Relaxed structures from a DFT study of antisite disorder in Al2Ti (Cmmm); long-range order parameter -0.01, where 1 is ordered and 0 random

They can include metastable forms, forms that only their symmetry keeps from distorting, and reference structures, such as a clean host or a free molecule. Many lattices were held, and may come from another functional. Learned potentials proposed many of the starting structures, and made any amorphous part.

A periodic cell (128 Al and 64 Ti atoms), relaxed in PBEsol with the lattice free:
192
Lattice="-1.9739 -6.0184 12.0199 -14.0246 6.015 -0.0365 -4.0117 -11.9923 -8.0016" pbc="T T T"
Al -16.022 -4.048 -6.102
Al -10.047 -10.001 -6.003
Al -6.043 -9.989 -6.04
Ti -12.05 -7.992 -6.038
Al -7.989 -7.971 -6.049
Al -18.025 -5.994 -6.044
Al -14.017 -6.014 -6.009
Ti -6.026 -11.961 -4.12
Ti -7.933 -5.957 -4.114
Ti -14.142 -4 -4.081
Al -9.959 -3.987 -4.053
Al -16.015 -1.979 -4.104
Al -11.955 -9.951 -3.992
Al -8.025 -10.01 -3.97
Al -4.033 -10.046 -4.035
Ti -5.998 -8.106 -4.032
Al -17.978 -7.994 -3.983
Al -10.029 -7.948 -4.022
Ti -4.016 -6.104 -4.048
Ti -12.019 -5.936 -3.995
Ti -12.046 -2.101 -4.047
Al -13.964 -7.948 -3.949
Al -15.943 -6.077 -3.935
Al -16.036 -0.098 -2.154
Al -14.047 1.986 -2.164
Al -6 -13.945 -2.069
Ti -12.046 -11.929 -2.058
Al -7.989 -7.971 -2.095
Al -6.015 -6.01 -2.054
Al -3.934 -4.04 -2.067
Ti -11.959 -0.049 -2.055
Al -7.987 -11.988 -2.014
Al -4.038 -12.019 -2.006
Al -14.069 -10.003 -1.964
Ti -5.989 -9.98 -2.019
Ti -9.973 -9.915 -1.951
Al -4.065 -8.045 -2.004
Al -11.961 -7.911 -1.969
Ti -13.92 -5.945 -1.977
Al -9.952 -5.893 -2.034
Al -16.037 -4.037 -1.956
Ti -8.025 -3.979 -1.968
Ti -11.918 -3.948 -1.992
Ti -13.986 -2.075 -2.025
Al -9.984 -2.015 -1.967
Ti -5.902 -2.004 -1.999
Ti -8.052 -0.018 -1.962
Ti -15.953 -8.017 -1.913
Ti -7.883 -14.007 -0.061
Al -14.071 -11.964 -0.075
Al -16.049 -2.025 -0.061
Al -11.975 -1.976 -0.051
Al -14.031 -0.017 -0.124
Al -5.997 -0.011 -0.05
Al -11.98 1.901 -0.073
Ti -9.968 -12.015 -0.023
Al -6.014 -11.964 -0.02
Ti -16.126 -10.03 0.045
Al -11.946 -9.985 -0.002
Al -8.012 -9.947 0
Al -14.023 -7.987 -0.012
Al -6.033 -8.026 0.018
Ti -18.112 -7.94 -0.018
Al -16.069 -5.998 -0.027
Al -7.958 -5.952 0.014
Al -4.025 -5.982 -0.025
Al -11.946 -5.906 0.028
Al -13.985 -3.983 0.012
Al -5.997 -3.98 -0.028
Al -1.998 -4.025 -0.001
Ti -7.964 -2.006 -0.008
Al -4 -2.021 0.005
Al -2.049 0.02 0.016
Al -8.027 1.993 -0.017
Al -14.012 3.942 -0.007
Al -10.019 3.947 -0.026
Ti -4.08 -10.047 0.067
Al -9.954 -7.935 0.054
Ti -9.921 -3.954 0.107
Ti -9.935 -0.051 0.059
Al -9.995 -13.985 1.917
Ti -16.041 -7.998 1.93
Ti -2.024 -6.013 1.945
Ti -14.066 -1.89 1.9
Ti -13.997 1.925 1.93
Al -6.017 -13.942 2.015
Al -16.052 -12.031 1.987
Al -11.985 -11.994 1.968
Al -8.028 -12.001 1.969
Al -18.05 -9.976 2.043
Al -14.027 -9.985 1.965
Al -9.921 -9.973 1.991
Al -12.005 -7.985 2.025
Al -3.994 -7.997 1.976
Ti -7.997 -7.908 1.991
Al -14.025 -6.02 2.035
Ti -16.03 -3.986 1.956
Al -3.988 -4.001 2.035
Al -12.026 -3.903 2.01
Al -10.028 -1.986 2.039
Al -12 -0.007 1.991
Al -4.043 -0.047 2.021
Al -9.964 1.973 2.032
Al -12.027 3.976 1.975
Ti -4.031 -12.01 2.097
Al -6.04 -9.949 2.054
Al -9.973 -5.973 2.057
Al -5.998 -5.96 2.064
Al -7.995 -3.952 2.06
Al -6.014 -2.012 2.072
Al -1.916 -2.035 2.058
Al -7.938 -0.05 2.058
Ti -9.992 -12.052 3.939
Ti -1.925 -3.968 3.944
Al -14.051 -3.934 3.931
Al -16.019 -1.975 3.884
Ti -14.071 0.039 3.863
Al -10.003 -16.009 3.997
Al -6.057 -15.99 3.982
Al -11.995 -13.986 4.007
Al -8.035 -13.988 3.965
Al -17.995 -12.024 3.969
Al -14.049 -12.027 4.011
Al -6.003 -11.959 4.001
Ti -15.966 -10.03 3.974
Al -11.958 -10.041 4.014
Al -8.025 -9.988 3.967
Ti -3.975 -9.95 3.983
Al -17.949 -8.009 3.998
Al -10.011 -7.969 3.999
Al -5.996 -7.924 3.995
Al -15.997 -6.023 3.961
Ti -12.032 -5.916 3.991
Ti -3.976 -5.923 3.995
Ti -10.053 -3.997 4.001
Ti -12.095 -2.027 4.045
Ti -3.995 -2.041 3.979
Al -12.076 2.051 3.976
Ti -13.932 -8.071 4.058
Al -8 -5.97 4.057
Al -5.999 -4.012 4.126
Al -8.013 -1.975 4.145
Al -10.078 0 4.057
Ti -5.948 0.011 4.075
Ti -4.038 -12.008 5.941
Ti -5.969 -9.941 5.925
Al -15.984 -8.016 5.946
Al -14.104 -1.984 5.947
Al -5.981 -14.054 5.992
Al -11.972 -12.03 5.986
Al -7.947 -11.988 5.97
Ti -14.012 -10.083 5.977
Ti -9.891 -10.023 5.988
Al -11.97 -8.039 5.973
Al -7.966 -8.012 6.042
Al -3.954 -7.96 5.993
Al -13.985 -6.011 5.994
Al -10.056 -6.017 6.023
Ti -5.989 -5.988 6.013
Al -1.996 -5.996 5.967
Ti -16.073 -3.99 5.983
Ti -12.028 -3.965 5.999
Ti -8.108 -3.987 6.031
Al -3.991 -4.013 6.005
Ti -10.098 -1.973 6.005
Al -5.979 -1.965 6.019
Al -12.156 -0.016 5.994
Al -14.015 2.032 5.988
Ti -4.016 -10.065 7.905
Al -15.974 -6.051 7.928
Al -8.012 -1.941 7.898
Ti -7.869 -10.062 8.008
Al -5.936 -8.042 7.996
Al -11.98 -6.049 8.023
Al -8 -5.981 8.018
Al -4.019 -6.017 8.039
Al -14.051 -3.975 7.977
Al -10.017 -4.022 8.008
Ti -5.97 -3.921 7.957
Al -12.056 -2.009 8.009
Ti -16.039 -1.944 8.007
Ti -9.912 -8.089 8.053
Al -1.983 -4.036 8.097
Al -14.062 -0.044 8.092
Al -5.968 -5.972 9.94
Ti -11.991 -3.978 9.923
Al -7.974 -3.995 9.955
Al -3.999 -3.984 9.96
Ti -14.082 -2.065 10.003
Al -9.982 -2.013 9.987
Ti -3.951 -8.031 10.132
Ti -2.059 -6.044 10.145

A periodic cell (128 Al and 64 Ti atoms), relaxed in PBEsol with the lattice free:
192
Lattice="-9.9991 5.9838 -8.0184 -6.0363 5.9699 12.0627 8.013 11.9462 -4.0413" pbc="T T T"
Al -4.026 16.057 -10.073
Al -1.993 18.041 -10.043
Ti -8.066 9.895 -8.091
Al -5.985 11.935 -8.078
Al -1.967 11.922 -8.059
Al -4.034 13.938 -8.071
Al 0.027 13.961 -8.105
Al -2.069 15.956 -8.079
Al -4.085 17.941 -8.009
Ti -0.118 15.89 -6.172
Ti -4.01 7.966 -6.076
Al -5.944 9.951 -6.082
Ti -7.891 11.847 -6.056
Ti -3.991 11.911 -6.089
Al -4.066 19.969 -6.098
Al -5.988 6.035 -6.048
Ti -7.849 8.031 -5.954
Ti -1.929 9.901 -6.049
Ti -0.051 12.058 -6.042
Al -5.992 13.886 -5.959
Al -2.071 13.936 -6
Al 1.912 13.996 -5.979
Ti -6.078 17.955 -6.017
Al -1.98 17.958 -6.047
Al -4.131 15.932 -5.934
Al -1.986 7.901 -4.058
Al -3.906 9.919 -4.067
Al 0.035 9.905 -4.106
Ti 4.087 10.07 -4.061
Al -2 11.909 -4.075
Ti 6.032 12.09 -4.09
Al 1.93 15.901 -4.063
Al -5.999 3.99 -3.977
Al -7.979 6.035 -4
Al -3.984 6.006 -3.994
Al -9.99 8.03 -3.979
Al -5.942 7.996 -3.992
Al -7.956 9.943 -3.953
Al -9.95 11.871 -4.019
Al -5.907 11.875 -4.012
Al 1.945 11.936 -4.049
Al -7.967 13.871 -4.002
Ti -3.99 13.879 -3.95
Al 3.953 13.898 -3.995
Ti -0.073 14.06 -3.977
Ti -6.058 15.958 -3.972
Al -2.052 15.981 -4.009
Al -4.103 18.029 -4.022
Al -6.135 19.958 -4.043
Ti 0.063 7.913 -2.206
Al -1.953 2.025 -2.056
Al -0.013 4.022 -2.057
Ti 4.034 8.022 -2.065
Al 2.018 9.938 -2.08
Al -4.03 15.955 -2.051
Ti -2.138 18.082 -2.086
Al -4.008 4.031 -1.998
Ti 1.961 5.9 -1.955
Ti -1.968 6.024 -1.965
Ti -1.963 9.804 -2.037
Al -5.901 9.926 -1.978
Ti -10.03 9.972 -2.001
Al -8.01 11.91 -1.957
Al -3.856 11.874 -1.986
Al -0.048 11.91 -2.05
Ti 3.941 11.954 -1.955
Al -5.911 13.888 -2.01
Al -2.021 13.874 -2.018
Al 1.944 13.908 -2.014
Al -0.113 15.983 -2.018
Ti -5.97 18.04 -2.043
Ti -6.007 21.917 -2.013
Al -6.087 5.991 -1.949
Al -3.975 7.907 -1.891
Al -9.935 13.874 -1.93
Al -7.882 15.933 -1.904
Al -8.012 19.97 -1.883
Ti -4.049 20.013 -1.884
Al -8.048 8.049 -1.836
Ti 1.966 7.907 -0.087
Al 0.042 9.838 -0.063
Al -2.14 16.01 -0.098
Al -0.113 17.974 -0.135
Ti -8.007 5.899 0.006
Ti -4.08 5.862 0.031
Ti -0.065 5.876 0.04
Al -10.098 8.013 0.013
Ti -5.981 8.004 0.007
Ti -2.016 7.977 0.023
Al 3.92 9.937 -0.006
Al -12.061 10.03 0.039
Ti -3.976 10.004 0.035
Ti -1.862 11.772 0.049
Al -5.927 11.939 0.032
Ti 1.873 11.908 0.038
Ti -10.047 12.026 -0.001
Ti -3.871 13.807 -0.022
Al -12.053 13.918 0.027
Ti -7.821 13.867 0.005
Al -0.127 13.917 -0.046
Ti 3.86 13.974 0.024
Al -5.898 15.949 0.047
Al 1.885 15.966 -0.036
Al -7.949 17.956 0.045
Al -4.026 17.974 -0.031
Al -5.991 19.96 0.033
Al 0.016 2.027 0.077
Al -2.011 3.99 0.074
Al -8.075 10.007 0.055
Al -9.908 15.841 0.058
Ti -8.014 22.009 0.094
Al -6.029 5.961 1.944
Al -8.057 7.969 1.892
Ti 1.825 14.015 1.941
Al -2.019 5.94 2.024
Al -4.011 7.942 1.986
Al 0.07 7.884 1.997
Al -6 10.004 1.961
Ti -10.071 10.062 2.006
Al -3.893 11.898 2.049
Al -12.08 11.951 2.008
Ti -8.016 12.076 1.956
Al -2.004 13.857 2.036
Al -5.864 13.987 2.02
Al -12.062 15.861 2.011
Ti -7.922 15.876 2.002
Al -0.106 15.954 1.97
Al -9.96 17.904 1.97
Al -1.962 17.958 1.994
Ti -3.869 19.905 1.992
Al -8.057 19.96 1.958
Al -5.96 21.828 2.006
Al -2.099 2.021 2.126
Al -4.072 4.001 2.117
Ti 0.05 3.952 2.122
Ti 2.046 9.831 2.061
Al -1.933 9.86 2.083
Al 0.073 11.77 2.087
Ti -10.041 13.891 2.066
Ti -3.932 16.051 2.073
Ti -5.987 17.998 2.056
Al -10.044 8.062 3.944
Al -8.023 9.996 3.899
Ti -2.056 4.018 4.05
Al -6.028 7.981 3.968
Ti -1.852 11.825 3.997
Al 1.957 11.91 4.013
Al -10.034 11.952 3.991
Al -6.012 11.973 3.957
Ti -3.909 13.886 4.015
Al -12.03 13.96 4.009
Al -7.987 13.98 3.991
Al -0.028 13.951 4.039
Al -9.942 15.916 3.993
Ti -5.937 15.983 4.016
Al 1.992 15.988 3.958
Al -0.001 17.919 4.048
Al -4.029 18.001 4.048
Al -4.04 5.98 4.111
Al -2.028 7.917 4.068
Ti -12.092 10.002 4.087
Al -3.985 9.97 4.063
Al -14.021 11.968 4.114
Al -2.038 15.932 4.09
Al -2.053 19.981 4.077
Ti 0.05 9.781 4.172
Ti -6.256 6.038 5.939
Ti -6.088 9.936 5.931
Al -8.023 11.971 5.942
Ti -4.07 15.939 5.949
Al -4.145 4.057 5.972
Al -8.114 8.05 6.007
Al -4.086 7.953 6.042
Al -10.087 10.062 6.022
Al -3.953 11.861 5.975
Ti -5.967 13.871 6.009
Ti -1.992 13.877 5.998
Al -2.047 17.933 6.018
Al -2.036 5.901 6.085
Al -1.963 9.938 6.077
Al 0.006 11.921 6.078
Al -0.001 15.939 6.053
Ti -4.128 6.065 8.022
Al -6.077 7.995 7.974
Ti -4.019 9.867 7.996
Al -8.018 10.023 8.04
Al -5.968 11.876 7.989
Ti -3.911 13.868 8.004
Ti -0.088 14.001 8.048
Al -2.034 11.892 8.071
Al -4.131 7.964 9.992
Al -5.993 5.925 10.094

A periodic cell (128 Al and 64 Ti atoms), relaxed in PBEsol with the lattice free:
192
Lattice="-2.0423 5.9583 -12.0603 -0.0171 -11.8423 -8.0002 -16.1608 -0.0023 -0.0301" pbc="T T T"
Al -14.195 -5.939 -18.08
Ti -10.094 -5.779 -18.144
Al -16.157 -3.911 -18.131
Al -12.142 -3.917 -18.148
Al -8.157 -3.83 -18.138
Al -6.028 -5.885 -18.021
Al -2.071 -5.853 -18.005
Ti -4.091 -3.875 -18.006
Al -10.038 -7.777 -16.096
Ti -6.234 -7.811 -16.062
Al -12.097 -5.892 -16.091
Al -8.115 -5.759 -16.098
Al -14.139 -3.882 -16.053
Ti -10.121 -3.91 -16.131
Al -6.091 -3.848 -16.065
Ti -8.187 -1.93 -16.099
Al -10.1 0.022 -16.081
Al -6.092 0.017 -16.071
Al -2.045 -7.84 -15.975
Ti -16.105 -5.793 -16.031
Al -2.108 -3.975 -15.983
Al -12.148 -1.987 -16.041
Al -16.236 -1.937 -16.042
Al -4.014 -1.92 -16.039
Ti -14.172 -0.054 -16.047
Al -4.093 -5.893 -15.938
Ti -16.138 -7.898 -14.087
Al -12.085 -7.873 -14.067
Al -8.153 -7.836 -14.057
Al -14.13 -5.957 -14.097
Al -12.118 -3.891 -14.085
Ti -8.02 -3.785 -14.053
Ti -10.073 -1.964 -14.122
Al -6.094 -1.895 -14.063
Al -12.163 -0.079 -14.06
Ti -16.237 -0.019 -14.054
Ti -8 0.04 -14.061
Al -14.188 1.991 -14.102
Al -4.102 -7.852 -14.011
Al -6.062 -5.864 -14.003
Ti -2.008 -5.911 -14.019
Al -10.083 -5.793 -14.048
Al -16.178 -3.9 -14.034
Ti -4.153 -3.801 -14.008
Al -14.173 -1.919 -14.018
Al -2.056 -1.917 -13.968
Ti -4.123 -0.013 -13.986
Al -10.062 1.977 -14.044
Al -6.098 1.98 -14.011
Al -2.052 1.992 -14.038
Ti -12.177 -5.847 -12.163
Ti -4.141 -9.781 -12.078
Al -14.132 -7.86 -12.051
Al -10.169 -7.916 -12.065
Ti -6.158 -7.854 -12.111
Al -1.961 -7.896 -12.064
Ti -16.166 -5.834 -12.117
Al -8.12 -5.847 -12.05
Al -14.129 -3.922 -12.056
Al -10.174 -3.879 -12.139
Al -10.134 -0.067 -12.116
Ti -14.108 0.084 -12.091
Ti -16.198 2.007 -12.055
Al -12.091 2.03 -12.08
Al -14.196 3.948 -12.113
Al -6.089 3.975 -12.075
Ti -12.183 5.926 -12.083
Ti -4.016 -5.902 -12.019
Al -6.087 -3.914 -12.033
Al -2.053 -3.896 -12.045
Ti -16.022 -1.969 -11.987
Ti -12.216 -2.005 -12.05
Al -8.125 -1.904 -12.048
Al -4.066 -1.911 -12.002
Al -2.003 0.045 -11.986
Al -6.109 0.086 -11.998
Ti -8.192 1.931 -11.97
Al -4.024 2 -11.962
Al -10.101 4.014 -12.037
Ti -16.191 5.895 -12.031
Al -2.057 3.955 -11.928
Ti -10.206 -9.918 -10.085
Al -2.069 -9.852 -10.099
Al -6.109 -9.818 -10.144
Ti -16.046 -7.886 -10.143
Ti -12.153 -7.855 -10.134
Ti -8.178 -7.921 -10.123
Al -4.03 -7.88 -10.105
Al -14.13 -5.86 -10.085
Al -10.21 -5.895 -10.106
Al -6.102 -5.917 -10.106
Al -1.984 -5.863 -10.054
Ti -4.118 -3.844 -10.077
Al -12.13 -0.012 -10.065
Ti -4.11 -0.004 -10.059
Al -16.15 0.067 -10.113
Al -14.15 2.033 -10.1
Al -8.162 3.984 -10.076
Ti -14.06 -9.906 -9.981
Al -16.108 -3.925 -9.996
Al -12.145 -3.934 -10.049
Al -8.172 -3.913 -10.021
Al -10.203 -1.966 -10.048
Al -2.007 -1.972 -10.034
Ti -14.107 -1.912 -10.019
Al -6.12 -1.923 -10.006
Al -8.213 0.027 -9.962
Al -10.134 1.94 -10.022
Al -6.136 2.024 -10.004
Al -12.068 4.014 -10.044
Ti -4.102 4.006 -9.991
Ti -2.067 1.961 -9.915
Ti -16.213 3.924 -9.944
Ti -4.027 -5.902 -8.159
Al -16.167 -9.851 -8.072
Al -8.184 -9.879 -8.12
Al -14.169 -7.863 -8.091
Ti -10.107 -7.852 -8.108
Al -6.066 -7.889 -8.146
Al -1.953 -7.854 -8.078
Al -8.178 -5.902 -8.136
Al -6.01 -3.972 -8.051
Ti -16.076 -1.919 -8.08
Al -2.039 -0.02 -8.06
Al -6.104 0.063 -8.065
Al -12.062 1.985 -8.053
Al -4.121 2.046 -8.072
Ti -14.054 3.864 -8.065
Ti -2.04 -11.819 -8.016
Al -4.013 -9.889 -8.003
Ti -12.11 -9.822 -8.017
Al -16.149 -5.924 -8.021
Al -12.146 -5.914 -8.036
Ti -10.151 -3.919 -8.015
Ti -2.055 -3.918 -7.976
Al -12.175 -1.995 -7.985
Al -8.133 -1.962 -8.045
Al -4.047 -1.99 -8.036
Ti -10.222 -0.092 -7.961
Al -14.112 0.032 -8.008
Al -16.209 1.997 -8.019
Ti -8.153 2 -8.027
Ti -14.107 -3.914 -7.932
Al -8.135 -7.893 -6.059
Al -6.04 -5.966 -6.123
Ti -16.172 -3.959 -6.059
Al -8.105 -3.993 -6.058
Al -6.111 -1.99 -6.09
Ti -8.1 -0.026 -6.108
Al -6.128 2.032 -6.109
Al -16.185 -7.93 -5.989
Al -12.096 -7.873 -6.049
Al -4.07 -7.855 -6.024
Ti -2.006 -5.975 -5.976
Al -10.121 -5.916 -6.024
Al -4.003 -4.009 -6.037
Al -10.065 -2.054 -6.011
Al -14.185 -1.974 -5.992
Al -2.022 -1.98 -6.017
Al -16.244 0.027 -5.996
Al -12.14 -0.031 -6.002
Al -4.047 0.01 -6.007
Al -10.105 1.928 -6.043
Al -14.115 1.999 -6.037
Ti -2.054 1.985 -6.019
Ti -14.21 -5.965 -5.941
Al -12.141 -4.002 -5.948
Ti -8.072 1.955 -4.184
Ti -16.206 -1.98 -4.101
Ti -10.102 -0.122 -4.094
Ti -16.126 -5.841 -3.994
Al -6.025 -3.968 -4.043
Al -1.981 -3.995 -3.97
Ti -14.158 -3.891 -3.995
Al -12.095 -2.03 -3.974
Ti -8.036 -1.99 -4.046
Al -6.053 -0.054 -4.004
Al -14.183 -0.027 -4.02
Ti -2.111 -0.047 -3.985
Al -12.112 1.907 -4.035
Al -16.198 1.963 -4.042
Al -10.087 -4.01 -3.945
Al -4.048 -2.005 -3.93
Al -8.109 -0.019 -2.102
Ti -6.096 -2.132 -1.969
Al -14.228 -1.983 -2.01
Ti -9.974 -1.988 -2.022
Al -1.989 -1.924 -1.999
Al -16.157 0.02 -2.027
Al -12.105 -0.04 -1.993
Ti -4.097 0.024 -2.02
Al -6.061 0.022 -0.074
